Relaxed structures from a DFT study of interstitial H near the interface of Si3N4 on the polar faces of Al0.25Ga0.75N

They can include metastable forms and reference structures, such as a clean host or a free molecule. Learned potentials proposed many of the starting structures, and made any amorphous part.

A periodic cell (Al20Ga55H22N146Si50, charge +1), relaxed in HSE06:
293
Lattice="11.4786 0 0 -0.4415 11.4701 0 -0.3003 -0.2072 23.7841" pbc="T T T"
H 7.298 10.316 0.022
N 10.198 1.202 0.472
N 0.039 6.633 0.534
N 9.174 4.41 0.678
N 6.992 1.982 0.801
N 3.832 2.716 0.832
N 0.751 3.524 0.836
N 6.089 5.028 0.764
N 2.124 8.902 0.848
N 10.564 9.683 0.83
N 4.305 11.078 0.77
N 8.307 7.374 0.921
N 5.245 8.044 0.917
N 1.637 0.417 0.96
N 3.1 5.808 0.966
N 7.472 10.421 1.009
Ga 8.743 2.499 1.242
Ga 10.141 7.86 1.335
Al 9.253 10.971 1.32
Ga 6.539 0.275 1.422
Ga 3.364 0.895 1.435
Al 0.406 1.68 1.356
Ga 5.688 3.192 1.396
Ga 10.952 4.874 1.394
Ga 7.834 5.575 1.442
Ga 1.788 7.053 1.375
Al 0.839 10.191 1.425
Ga 2.579 4.096 1.457
Al 4.764 6.27 1.454
Ga 6.989 8.632 1.547
Ga 3.902 9.331 1.496
N 9.229 10.939 3.239
N 0.358 1.759 3.273
N 8.793 2.518 3.253
N 10.965 4.849 3.309
N 10.103 7.843 3.297
N 0.862 10.078 3.334
N 6.529 0.206 3.372
N 3.495 0.957 3.383
N 5.663 3.324 3.356
N 2.576 4.056 3.405
N 7.827 5.549 3.367
N 4.828 6.331 3.376
N 1.733 7.115 3.374
N 3.899 9.323 3.423
N 6.95 8.615 3.456
Ga 1.688 0.449 3.911
Ga 10.099 1.245 3.938
Ga 6.999 2.015 3.922
Ga 9.204 4.289 3.947
Al 3.043 5.831 3.915
Ga 10.548 9.649 3.93
Ga 3.905 2.757 3.984
Ga 0.804 3.523 3.961
Al 6.09 5.057 3.972
Ga -0.032 6.61 3.991
Ga 8.332 7.343 3.977
Al 5.217 8.08 4.013
Al 2.14 8.856 3.996
Ga 7.455 10.437 3.967
Ga 4.346 11.145 4.032
N 3.001 5.845 5.848
N 1.696 0.463 5.89
N 10.099 1.229 5.895
N 6.99 1.96 5.899
N 3.897 2.752 5.929
N 0.777 3.546 5.92
N 9.254 4.302 5.902
N 6.11 5.045 5.861
N -0.03 6.561 5.947
N 8.338 7.362 5.919
N 5.195 8.131 5.896
N 2.166 8.854 5.901
N 10.537 9.653 5.887
N 7.425 10.457 5.923
N 4.37 11.131 5.986
Al 6.549 0.216 6.525
Ga 0.388 1.739 6.548
Ga 8.762 2.5 6.505
Ga 5.67 3.259 6.526
Ga 2.572 4.053 6.513
Al 10.985 4.802 6.517
Ga 7.875 5.559 6.492
Ga 4.775 6.321 6.508
Al 1.726 7.095 6.484
Ga 10.115 7.875 6.53
Ga 6.977 8.647 6.498
Al 3.897 9.367 6.518
Ga 0.835 10.149 6.539
Ga 9.212 10.92 6.536
Ga 3.455 0.967 6.555
N 6.539 0.219 8.434
N 10.995 4.791 8.421
N 7.83 5.556 8.436
N 1.73 7.096 8.382
N 3.925 9.331 8.413
N 3.426 1.003 8.523
N 0.42 1.702 8.525
N 8.758 2.505 8.453
N 5.634 3.285 8.489
N 2.615 4.009 8.479
N 4.83 6.316 8.474
N 10.109 7.912 8.486
N 6.948 8.628 8.451
N 0.849 10.193 8.522
N 9.212 10.918 8.497
Ga 9.201 4.31 9.016
Al 6.106 5.033 9.042
Ga -0.03 6.6 9.009
Ga 8.311 7.361 9.002
Al 5.223 8.09 9.02
Ga 10.091 1.242 9.096
Ga 6.982 2.001 9.083
Al 3.901 2.759 9.093
Ga 0.851 3.514 9.118
Ga 3.028 5.813 9.081
Ga 2.158 8.859 9.098
Ga 7.425 10.413 9.075
Ga 4.313 11.137 9.055
Al 1.722 0.459 9.157
Ga 10.563 9.704 9.171
N 9.2 4.317 10.949
N 6.132 5.002 10.944
N 8.347 7.383 10.928
N 5.215 8.085 10.915
N 10.071 1.303 11.044
N 3.904 2.768 10.998
N 2.968 5.842 11.034
N -0.014 6.641 10.953
N 7.428 10.413 11.046
N 4.266 11.049 11
N 1.691 0.456 11.086
N 7.04 1.982 11.06
N 0.825 3.498 11.124
N 2.18 8.807 11.075
N 10.555 9.755 11.231
Ga 10.975 4.854 11.502
Ga 10.105 7.897 11.513
Ga 6.462 0.172 11.589
Al 0.356 1.71 11.64
Al 8.785 2.581 11.566
Ga 5.669 3.228 11.623
Ga 7.863 5.614 11.555
Ga 4.785 6.272 11.553
Ga 6.978 8.601 11.552
Al 3.93 9.269 11.589
Ga 3.482 0.972 11.696
Al 1.682 7.073 11.664
Ga 9.12 11.047 11.733
Ga 2.61 4.057 11.776
Ga 0.959 10.13 11.848
H 0.233 1.506 13.219
H 3.721 1.126 13.285
N 6.088 0.024 13.423
N 8.943 2.956 13.375
N 10.8 5.214 13.444
N 6.966 8.278 13.448
N 8.128 5.79 13.475
N 5.017 6.105 13.454
N 10.008 7.84 13.516
N 1.407 7.151 13.55
N 4.054 8.696 13.552
N 5.563 3.142 13.726
N 2.945 4.289 13.655
N 9.009 0.017 13.802
N 1.551 9.815 13.813
H 6.533 3.386 13.948
H -0.017 4.534 13.871
Si 9.163 4.561 13.929
H 10.211 8.783 13.855
H 4.267 9.631 13.936
Si 8.321 7.39 14.036
Si 5.468 7.619 14.044
Si 4.545 4.654 14.214
Si -0.142 6.767 14.152
H 0.447 2.65 14.294
Si 2.394 8.354 14.321
Si 5.588 1.355 14.448
H 9.309 11.021 14.366
Si 6.944 11.211 14.49
Si 8.83 1.738 14.563
N 0.546 3.403 14.985
N 7.251 1.405 15.141
Si 2.172 3.906 15.12
Si 0.912 10.608 15.116
N 1.518 0.807 15.378
N 10.678 10.627 15.515
N 9.211 4.319 15.592
N 3.363 2.745 15.701
N 8.469 7.878 15.705
N 4.65 0.475 15.768
N 10.1 1.835 15.752
N 5.69 7.662 15.752
N 6.584 10.191 15.785
N 4.693 4.839 15.944
N -0.389 6.783 15.871
Si 10.621 3.452 16.024
N 2.809 8.048 16.004
Si -0.107 0.796 16.128
Si 3.017 1.187 16.146
H 9.042 5.096 16.216
N 1.937 5.257 16.247
Si 7.025 8.609 16.298
N 1.287 10.022 16.747
Si 4.525 3.349 16.841
Si 9.8 7.578 16.766
Si 4.373 7.932 16.751
Si 5.262 10.877 16.782
H 6.409 2.065 16.929
Si 0.491 5.736 17.026
Si 3.432 5.399 17.054
Si -0.364 10.192 17.151
N 4.24 9.579 17.375
N 11.066 4.208 17.466
Si 2.511 9.163 17.455
N 5.677 2.363 17.578
H 6.81 6.049 17.692
N -0.158 0.306 17.844
N 2.577 1.366 17.785
N 10.296 8.911 17.786
N 9.396 6.422 17.941
N 4.047 6.707 17.95
N 6.834 0.128 18.032
N 7.08 8.774 18.006
N 3.484 4.011 18.054
H 2.035 0.625 18.2
N 0.597 6.747 18.44
H 8.729 2.143 18.547
Si 7.923 5.989 18.655
Si 7.359 10.37 18.734
Si 2.671 2.735 18.799
Si 10.058 3.887 18.911
Si 5.889 1.288 19.014
N 9.651 2.207 18.966
N 8.354 4.428 19.202
Si 10.564 6.511 19.235
N 2.104 8.846 19.183
Si 10.361 0.683 19.275
N 8.972 10.673 19.347
Si 10.1 9.299 19.492
Si 6.497 8.128 19.573
Si 4.271 6.28 19.674
N 4.973 -0.066 19.808
N 1.303 3.034 19.829
Si 1.599 7.267 19.792
N 10.932 4.976 19.93
N 3.826 2.29 19.965
N 5.42 4.907 20.023
N 2.559 5.863 20.123
N 7.494 6.862 20.098
N 4.89 7.929 20.117
N 6.397 2.486 20.225
N 9.888 7.774 20.166
N 6.635 9.757 20.17
Si 7.103 4.054 20.3
N 2.134 0.323 20.354
N -0.031 9.893 20.431
Si 1.715 10.067 20.424
Si 1.127 4.66 20.474
Si 4.893 3.369 20.613
Si 3.768 0.732 20.654
Si 4.778 9.744 20.654
Si 1.125 1.601 20.908
H -0.389 10.705 20.948
N 10.986 0.935 20.993
Si 8.687 7.373 21.323
H 0.143 8.222 21.346
N 0.689 7.362 21.395
N 3.135 9.892 21.517
Si 7.257 10.093 21.77
N 8.371 0.276 22.017
N 7.344 4.326 22.034
N 0.77 4.829 22.184
N 9.542 6.029 22.21
N 8.194 8.742 22.173
H 7.565 0.827 22.329
N 4.063 0.942 22.329
N 4.502 3.644 22.265
N 5.526 10.15 22.252
Si 9.808 1.253 22.379
N 1.664 2.297 22.395
N 10.106 3.033 22.38
H 5.457 6.139 22.391
Si -0.171 6.239 22.497
Si 8.955 4.404 22.69
Si 5.758 4.751 22.794
Si 4.048 10.83 22.806
Si 3.418 2.413 22.897
Si 0.365 3.349 22.898
H 1.893 8.684 23.612
H 10.218 9.459 23.592
H 7.952 7.331 23.696
H 4.975 7.888 23.682

A periodic cell (Al20Ga55H22N146Si50, net moment 1 μB), relaxed in HSE06:
293
Lattice="11.4786 0 0 -0.4415 11.4701 0 -0.3003 -0.2072 23.7841" pbc="T T T"
H 7.317 10.3 0.016
N 10.2 1.201 0.47
N 0.038 6.632 0.535
N 9.173 4.408 0.676
N 6.995 1.978 0.792
N 3.832 2.715 0.831
N 0.751 3.523 0.837
N 6.091 5.024 0.765
N 2.129 8.897 0.838
N 10.568 9.679 0.822
N 4.306 11.077 0.768
N 1.641 0.414 0.95
N 8.309 7.37 0.919
N 5.248 8.039 0.91
N 3.104 5.803 0.955
N 7.477 10.417 1.004
Ga 8.745 2.496 1.243
Ga 10.143 7.857 1.335
Al 9.257 10.967 1.317
Ga 6.543 0.27 1.415
Ga 3.366 0.893 1.433
Al 0.41 1.677 1.351
Ga 5.691 3.187 1.395
Ga 10.951 4.87 1.394
Ga 7.835 5.571 1.443
Ga 1.793 7.048 1.369
Al 0.845 10.186 1.417
Ga 2.582 4.094 1.458
Al 4.767 6.266 1.453
Ga 6.991 8.628 1.542
Ga 3.906 9.327 1.489
N 8.8 2.509 3.247
N 9.238 10.931 3.23
N 0.367 1.751 3.264
N 10.97 4.838 3.304
N 10.111 7.833 3.291
N 0.873 10.069 3.322
N 6.537 0.198 3.362
N 3.505 0.949 3.376
N 5.671 3.314 3.352
N 2.584 4.048 3.402
N 7.833 5.538 3.363
N 4.836 6.322 3.372
N 1.743 7.104 3.363
N 6.957 8.606 3.447
N 3.91 9.315 3.413
Ga 1.698 0.443 3.906
Ga 10.108 1.236 3.935
Ga 7.007 2.005 3.925
Ga 9.21 4.278 3.949
Al 3.052 5.822 3.917
Ga 10.558 9.64 3.924
Ga 3.914 2.748 3.986
Ga 0.812 3.513 3.961
Al 6.097 5.047 3.974
Ga -0.021 6.598 3.985
Ga 8.337 7.333 3.972
Al 5.226 8.072 4.011
Al 2.153 8.845 3.988
Ga 7.463 10.428 3.964
Ga 4.356 11.136 4.03
N 3.016 5.831 5.844
N 1.713 0.455 5.874
N 10.112 1.217 5.883
N 7.002 1.947 5.895
N 3.911 2.74 5.927
N 0.79 3.531 5.913
N 9.265 4.286 5.897
N 6.121 5.03 5.859
N -0.011 6.539 5.931
N 8.344 7.344 5.904
N 5.209 8.118 5.89
N 2.187 8.836 5.886
N 10.553 9.635 5.873
N 7.437 10.444 5.912
N 4.385 11.119 5.979
Al 6.565 0.203 6.53
Ga 0.4 1.722 6.549
Ga 8.776 2.483 6.512
Ga 5.685 3.245 6.534
Ga 2.584 4.039 6.516
Al 10.996 4.783 6.517
Ga 7.888 5.542 6.497
Ga 4.79 6.31 6.512
Al 1.74 7.081 6.481
Ga 10.127 7.849 6.507
Ga 6.992 8.636 6.501
Al 3.914 9.355 6.52
Ga 0.859 10.137 6.519
Ga 9.226 10.906 6.532
Ga 3.471 0.953 6.559
N 6.561 0.206 8.431
N 11.006 4.763 8.415
N 7.845 5.53 8.436
N 1.747 7.08 8.374
N 10.122 7.862 8.44
N 6.969 8.615 8.444
N 3.95 9.319 8.411
N 3.449 0.988 8.522
N 0.438 1.681 8.515
N 8.774 2.48 8.45
N 5.651 3.27 8.493
N 2.629 3.994 8.476
N 4.847 6.305 8.473
N 0.894 10.182 8.475
N 9.239 10.894 8.475
Ga 9.215 4.279 9.034
Al 6.122 5.018 9.049
Ga -0.015 6.572 9.004
Ga 8.328 7.342 8.995
Al 5.247 8.08 9.026
Al 1.741 0.439 9.15
Ga 10.107 1.212 9.117
Ga 7.002 1.982 9.103
Al 3.916 2.745 9.098
Ga 0.862 3.49 9.121
Ga 3.042 5.8 9.084
Ga 2.179 8.846 9.097
Ga 10.607 9.653 9.106
Ga 7.457 10.403 9.095
Ga 4.342 11.125 9.07
N 6.143 4.995 10.946
N 0.012 6.588 10.943
N 8.36 7.362 10.918
N 5.24 8.077 10.916
N 10.092 1.281 11.046
N 3.915 2.756 10.999
N 9.208 4.285 10.968
N 2.987 5.827 11.033
N 7.464 10.412 11.047
N 4.297 11.044 11.016
N 1.712 0.438 11.078
N 7.053 1.974 11.075
N 0.842 3.476 11.116
N 2.218 8.786 11.069
N 10.674 9.633 11.053
Ga 10.988 4.822 11.511
Ga 10.133 7.863 11.476
Ga 6.51 0.158 11.63
Al 0.365 1.684 11.646
Al 8.806 2.536 11.614
Ga 5.681 3.221 11.627
Ga 7.877 5.601 11.559
Ga 4.802 6.27 11.552
Ga 7.011 8.612 11.552
Al 3.954 9.261 11.588
Ga 3.497 0.956 11.694
Al 1.697 7.059 11.659
Ga 2.615 4.042 11.773
Ga 0.957 10.1 11.818
Ga 9.267 10.936 11.802
H 0.291 1.583 13.231
H 3.724 1.154 13.297
N 8.907 2.968 13.426
N 6.954 8.281 13.447
N 6.059 0.072 13.459
N 10.795 5.221 13.45
N 8.124 5.809 13.481
N 5 6.119 13.458
N 1.405 7.162 13.547
N 10.009 7.848 13.492
N 4.05 8.711 13.558
N 5.525 3.176 13.709
N 2.923 4.298 13.658
H 10.196 8.82 13.762
N 1.537 9.827 13.822
H -0.027 4.547 13.89
Si 9.151 4.577 13.942
H 4.267 9.648 13.936
N 8.903 0.143 14.018
H 6.495 3.398 13.954
Si 8.321 7.416 14.024
Si 5.462 7.63 14.044
Si -0.15 6.786 14.144
Si 4.524 4.669 14.209
H 0.42 2.672 14.3
Si 2.385 8.374 14.32
H 9.24 11.082 14.419
Si 5.502 1.394 14.457
Si 6.879 11.298 14.583
Si 8.748 1.791 14.67
N 0.527 3.417 15.004
Si 2.154 3.914 15.122
Si 0.877 10.626 15.112
N 7.124 1.501 15.226
N 1.476 0.827 15.394
N 10.653 10.644 15.545
N 9.205 4.359 15.61
N 3.344 2.745 15.706
N 8.46 7.912 15.7
N 4.585 0.465 15.791
N 10.059 1.881 15.838
N 5.677 7.669 15.758
N 6.514 10.207 15.813
N 4.672 4.841 15.945
N -0.398 6.809 15.87
Si 10.61 3.484 16.046
N 2.796 8.06 16.008
Si -0.15 0.814 16.146
Si 2.974 1.192 16.164
H 9.039 5.14 16.227
N 1.923 5.271 16.249
Si 7.005 8.632 16.294
Si 4.503 3.352 16.847
Si 9.788 7.606 16.761
Si 4.358 7.941 16.756
N 1.277 10.042 16.753
Si 5.209 10.884 16.802
H 6.355 2.055 16.913
Si 0.48 5.761 17.026
Si 3.418 5.408 17.054
Si -0.369 10.21 17.166
N 4.217 9.576 17.409
N 11.059 4.24 17.484
Si 2.49 9.17 17.457
N 5.645 2.363 17.59
H 6.794 6.062 17.696
N 2.537 1.385 17.802
N 10.292 8.925 17.799
N -0.168 0.318 17.871
N 9.382 6.448 17.939
N 6.816 0.135 18.044
N 4.033 6.713 17.953
N 7.073 8.782 18.008
N 3.463 4.023 18.06
H 1.962 0.66 18.201
N 0.586 6.763 18.446
H 8.748 2.158 18.51
Si 7.912 6.005 18.653
Si 7.345 10.378 18.735
Si 2.646 2.753 18.808
Si 10.05 3.904 18.922
Si 5.883 1.297 19.015
N 9.638 2.223 18.994
N 8.342 4.444 19.201
Si 10.55 6.529 19.231
N 2.084 8.856 19.192
Si 10.346 0.695 19.288
N 8.955 10.684 19.361
Si 10.088 9.312 19.499
Si 6.485 8.137 19.571
Si 4.256 6.291 19.674
N 4.957 -0.049 19.812
N 1.274 3.047 19.836
Si 1.585 7.279 19.799
N 10.914 4.999 19.942
N 3.789 2.314 19.988
N 5.406 4.919 20.027
N 2.545 5.874 20.131
N 7.481 6.872 20.102
N 4.877 7.936 20.12
N 6.378 2.499 20.226
N 9.877 7.786 20.172
N 6.62 9.765 20.171
Si 7.09 4.065 20.296
N 2.12 0.331 20.365
N -0.045 9.901 20.449
Si 1.701 10.075 20.431
Si 1.109 4.674 20.478
Si 4.878 3.382 20.614
Si 3.752 0.748 20.656
Si 4.765 9.754 20.652
Si 1.113 1.611 20.913
N 10.975 0.942 21.004
H -0.401 10.715 20.964
Si 8.674 7.382 21.324
N 0.678 7.373 21.405
H 0.132 8.232 21.356
N 3.124 9.897 21.521
Si 7.244 10.103 21.768
N 8.36 0.285 22.024
N 7.339 4.33 22.033
N 0.76 4.838 22.188
N 9.53 6.039 22.217
N 8.182 8.752 22.174
N 4.055 0.948 22.332
N 4.498 3.652 22.271
N 5.516 10.157 22.252
H 7.558 0.832 22.354
Si 9.8 1.259 22.382
N 1.659 2.306 22.398
N 10.101 3.04 22.383
H 5.458 6.143 22.397
Si -0.182 6.246 22.5
Si 8.949 4.409 22.689
Si 5.756 4.753 22.796
Si 4.04 10.835 22.805
Si 3.414 2.419 22.897
Si 0.36 3.356 22.9
H 1.898 8.678 23.602
H 10.221 9.454 23.585
H 7.954 7.32 23.694
H 4.979 7.88 23.675

A periodic cell (Al20Ga55H22N146Si50, charge -1), relaxed in HSE06:
293
Lattice="11.4786 0 0 -0.4415 11.4701 0 -0.3003 -0.2072 23.7841" pbc="T T T"
H 7.284 10.328 0.02
N 10.204 1.199 0.478
N 0.043 6.629 0.542
N 9.179 4.408 0.674
N 6.999 1.98 0.802
N 3.841 2.716 0.832
N 0.755 3.519 0.843
N 6.098 5.027 0.758
N 2.13 8.9 0.845
N 10.569 9.681 0.827
N 4.318 11.074 0.777
N 8.311 7.373 0.916
N 5.25 8.041 0.911
N 1.644 0.415 0.961
N 3.106 5.806 0.963
N 7.476 10.422 1.005
Ga 8.751 2.499 1.242
Ga 10.144 7.858 1.335
Al 9.256 10.969 1.319
Ga 6.546 0.276 1.429
Ga 3.372 0.893 1.432
Al 0.411 1.676 1.36
Ga 5.696 3.193 1.395
Ga 10.955 4.871 1.395
Ga 7.84 5.574 1.438
Al 4.771 6.266 1.449
Ga 1.793 7.05 1.373
Al 0.844 10.188 1.424
Ga 2.585 4.093 1.456
Ga 6.993 8.632 1.541
Ga 3.907 9.328 1.496
N 9.231 10.938 3.234
N 0.362 1.756 3.273
N 8.797 2.517 3.251
N 10.966 4.847 3.307
N 10.104 7.842 3.293
N 0.865 10.075 3.33
N 6.533 0.207 3.373
N 3.5 0.955 3.379
N 5.669 3.323 3.354
N 2.58 4.055 3.402
N 7.83 5.548 3.362
N 4.833 6.329 3.37
N 1.737 7.113 3.368
N 6.953 8.614 3.448
N 3.903 9.32 3.42
Ga 1.692 0.447 3.915
Ga 10.1 1.243 3.942
Ga 7.004 2.015 3.932
Al 3.048 5.831 3.917
Ga 10.549 9.648 3.933
Ga 3.91 2.756 3.986
Ga 0.807 3.522 3.964
Ga 9.205 4.287 3.953
Al 6.093 5.057 3.976
Ga -0.03 6.609 3.99
Ga 8.333 7.342 3.98
Al 5.222 8.078 4.015
Al 2.144 8.854 3.998
Ga 7.457 10.434 3.973
Ga 4.351 11.144 4.035
N 3.005 5.847 5.841
N 1.697 0.463 5.886
N 10.097 1.229 5.889
N 6.992 1.959 5.902
N 3.902 2.752 5.923
N 0.777 3.549 5.916
N 9.251 4.3 5.899
N 6.11 5.044 5.86
N -0.029 6.562 5.935
N 8.336 7.36 5.913
N 5.198 8.129 5.892
N 2.168 8.852 5.896
N 10.535 9.653 5.88
N 7.425 10.455 5.92
N 4.374 11.13 5.981
Al 6.552 0.214 6.539
Ga 8.765 2.498 6.524
Ga 5.673 3.259 6.54
Ga 2.577 4.055 6.516
Al 10.981 4.808 6.52
Ga 7.875 5.558 6.507
Ga 4.777 6.321 6.523
Al 1.725 7.093 6.489
Ga 10.114 7.874 6.536
Ga 6.979 8.646 6.516
Al 3.901 9.365 6.523
Ga 0.832 10.147 6.547
Ga 9.211 10.921 6.55
Ga 3.458 0.966 6.56
Ga 0.383 1.74 6.553
N 6.54 0.217 8.438
N 10.984 4.804 8.407
N 7.826 5.553 8.439
N 1.727 7.091 8.375
N 3.929 9.329 8.407
N 3.427 1.004 8.513
N 0.413 1.709 8.514
N 8.76 2.501 8.463
N 5.636 3.284 8.494
N 2.622 4.015 8.467
N 4.829 6.317 8.48
N 10.103 7.909 8.47
N 6.947 8.629 8.456
N 0.843 10.189 8.51
N 9.207 10.922 8.492
Ga 9.2 4.309 9.041
Ga -0.038 6.609 9.035
Ga 8.314 7.36 9.028
Al 5.225 8.092 9.043
Al 1.715 0.46 9.144
Ga 10.09 1.232 9.136
Ga 6.983 1.996 9.111
Al 3.899 2.76 9.104
Ga 0.845 3.535 9.101
Al 6.107 5.032 9.066
Ga 3.022 5.817 9.103
Ga 2.16 8.855 9.097
Ga 7.43 10.414 9.113
Ga 4.314 11.135 9.07
Ga 10.545 9.697 9.194
N 8.34 7.379 10.934
N 5.208 8.085 10.93
N 1.675 0.463 11.046
N 3.898 2.765 10.998
N 9.196 4.314 10.962
N 6.126 4.997 10.957
N 2.963 5.844 11.05
N -0.014 6.652 10.958
N 2.187 8.799 11.05
N 4.26 11.049 11
N 10.085 1.302 11.076
N 7.038 1.978 11.076
N 0.827 3.541 11.061
N 7.428 10.414 11.062
N 10.534 9.749 11.178
Ga 10.97 4.874 11.532
Ga 6.462 0.165 11.63
Al 0.376 1.761 11.599
Al 8.791 2.574 11.609
Ga 5.662 3.217 11.647
Ga 7.861 5.619 11.596
Ga 4.781 6.269 11.574
Ga 10.097 7.911 11.606
Ga 6.982 8.603 11.577
Al 3.921 9.272 11.618
Ga 3.457 0.961 11.695
Al 1.674 7.086 11.698
Ga 2.594 4.053 11.785
Ga 0.923 10.11 11.78
Ga 9.117 11.051 11.882
H 0.428 1.885 13.161
H -0.347 11.322 13.248
H 3.596 1.1 13.276
N 6.002 -0.021 13.445
N 8.927 2.965 13.407
N 10.802 5.214 13.46
N 8.088 5.787 13.505
N 4.989 6.085 13.474
N 9.998 7.838 13.508
N 6.966 8.265 13.463
N 1.396 7.21 13.575
N 4.05 8.697 13.576
N 8.917 0.068 13.72
N 5.531 3.109 13.729
N 2.918 4.245 13.671
N 1.58 9.877 13.754
H -0.019 4.551 13.901
Si 9.149 4.575 13.949
H 4.298 9.636 13.936
H 6.5 3.343 13.97
Si 8.399 7.425 14.014
Si -0.204 6.853 14.123
Si 5.472 7.601 14.054
Si 4.521 4.618 14.211
H 0.4 2.703 14.302
Si 2.363 8.435 14.357
Si 0.5 10.941 14.403
Si 6.948 11.188 14.443
Si 5.565 1.302 14.493
Si 8.802 1.662 14.515
N 0.51 3.412 15.04
Si 2.154 3.846 15.146
N 7.21 1.375 15.159
H 9.807 10.182 15.317
N 1.366 0.804 15.374
N 9.191 4.355 15.618
N 10.698 10.582 15.594
N 3.29 2.616 15.719
N 8.495 7.902 15.721
N 4.613 0.407 15.806
N 10.031 1.832 15.78
N 5.686 7.631 15.766
N 6.59 10.172 15.774
N 4.661 4.742 15.94
N -0.37 6.791 15.876
Si 10.573 3.455 16.038
N 2.78 8.136 16.053
Si -0.183 0.824 16.213
Si 2.905 1.021 16.19
H 9.078 5.164 16.21
N 1.952 5.232 16.26
Si 7.031 8.593 16.289
Si 4.459 3.244 16.827
Si 9.851 7.619 16.758
Si 4.361 7.919 16.756
Si 5.282 10.841 16.777
H 6.381 2.025 16.912
Si 0.501 5.737 17.012
Si 3.447 5.352 17.058
N 1.543 10.371 17.095
Si -0.08 10.234 17.237
N 11.048 4.207 17.483
Si 2.591 9.234 17.543
N 4.339 9.527 17.459
N 5.657 2.316 17.578
H 6.828 6.064 17.696
N 2.518 1.381 17.819
N 10.452 8.948 17.767
N -0.18 0.329 17.872
N 9.42 6.471 17.948
N 4.058 6.669 17.944
N 6.868 0.108 18.039
N 7.122 8.757 18.01
N 3.484 3.978 18.066
H 2.148 0.588 18.314
H 8.757 2.138 18.512
N 0.631 6.719 18.459
Si 7.952 6.008 18.645
Si 7.386 10.348 18.734
Si 2.644 2.736 18.816
Si 10.065 3.885 18.923
Si 5.921 1.261 18.997
N 9.636 2.204 19.017
N 8.361 4.439 19.191
Si 10.589 6.514 19.232
Si 10.355 0.678 19.295
N 2.185 8.787 19.265
N 8.992 10.65 19.363
Si 10.151 9.298 19.46
Si 6.513 8.118 19.564
Si 4.28 6.267 19.666
N 4.986 -0.064 19.82
Si 1.63 7.236 19.813
N 1.276 3.025 19.853
N 3.78 2.302 20.012
N 5.431 4.901 20.026
N 10.928 4.979 19.951
N 7.515 6.861 20.104
N 4.912 7.908 20.126
N 6.393 2.483 20.21
N 2.578 5.829 20.152
N 9.916 7.785 20.162
N 6.647 9.745 20.173
Si 7.103 4.056 20.278
N 2.154 0.301 20.397
N 0.004 9.884 20.428
Si 1.748 10.039 20.441
Si 1.123 4.651 20.485
Si 4.893 3.362 20.603
Si 3.783 0.736 20.668
Si 4.798 9.732 20.657
Si 1.136 1.586 20.922
H -0.359 10.691 20.947
N 10.996 0.92 21.015
Si 8.71 7.38 21.311
N 0.703 7.347 21.419
H 0.162 8.208 21.352
N 3.167 9.881 21.547
Si 7.279 10.084 21.766
N 8.385 0.272 22.02
N 7.356 4.315 22.024
N 0.774 4.822 22.2
N 9.549 6.031 22.217
N 8.218 8.739 22.182
H 7.575 0.819 22.326
N 4.091 0.94 22.345
N 4.521 3.641 22.267
N 5.554 10.147 22.262
Si 9.819 1.249 22.38
N 1.675 2.289 22.41
N 10.114 3.028 22.388
H 5.479 6.137 22.389
Si -0.166 6.233 22.502
Si 8.963 4.403 22.681
Si 5.774 4.745 22.783
Si 4.074 10.826 22.81
Si 3.434 2.412 22.893
Si 0.373 3.341 22.903
H 1.9 8.682 23.609
H 10.217 9.454 23.59
H 7.962 7.332 23.691
H 4.978 7.887 23.676
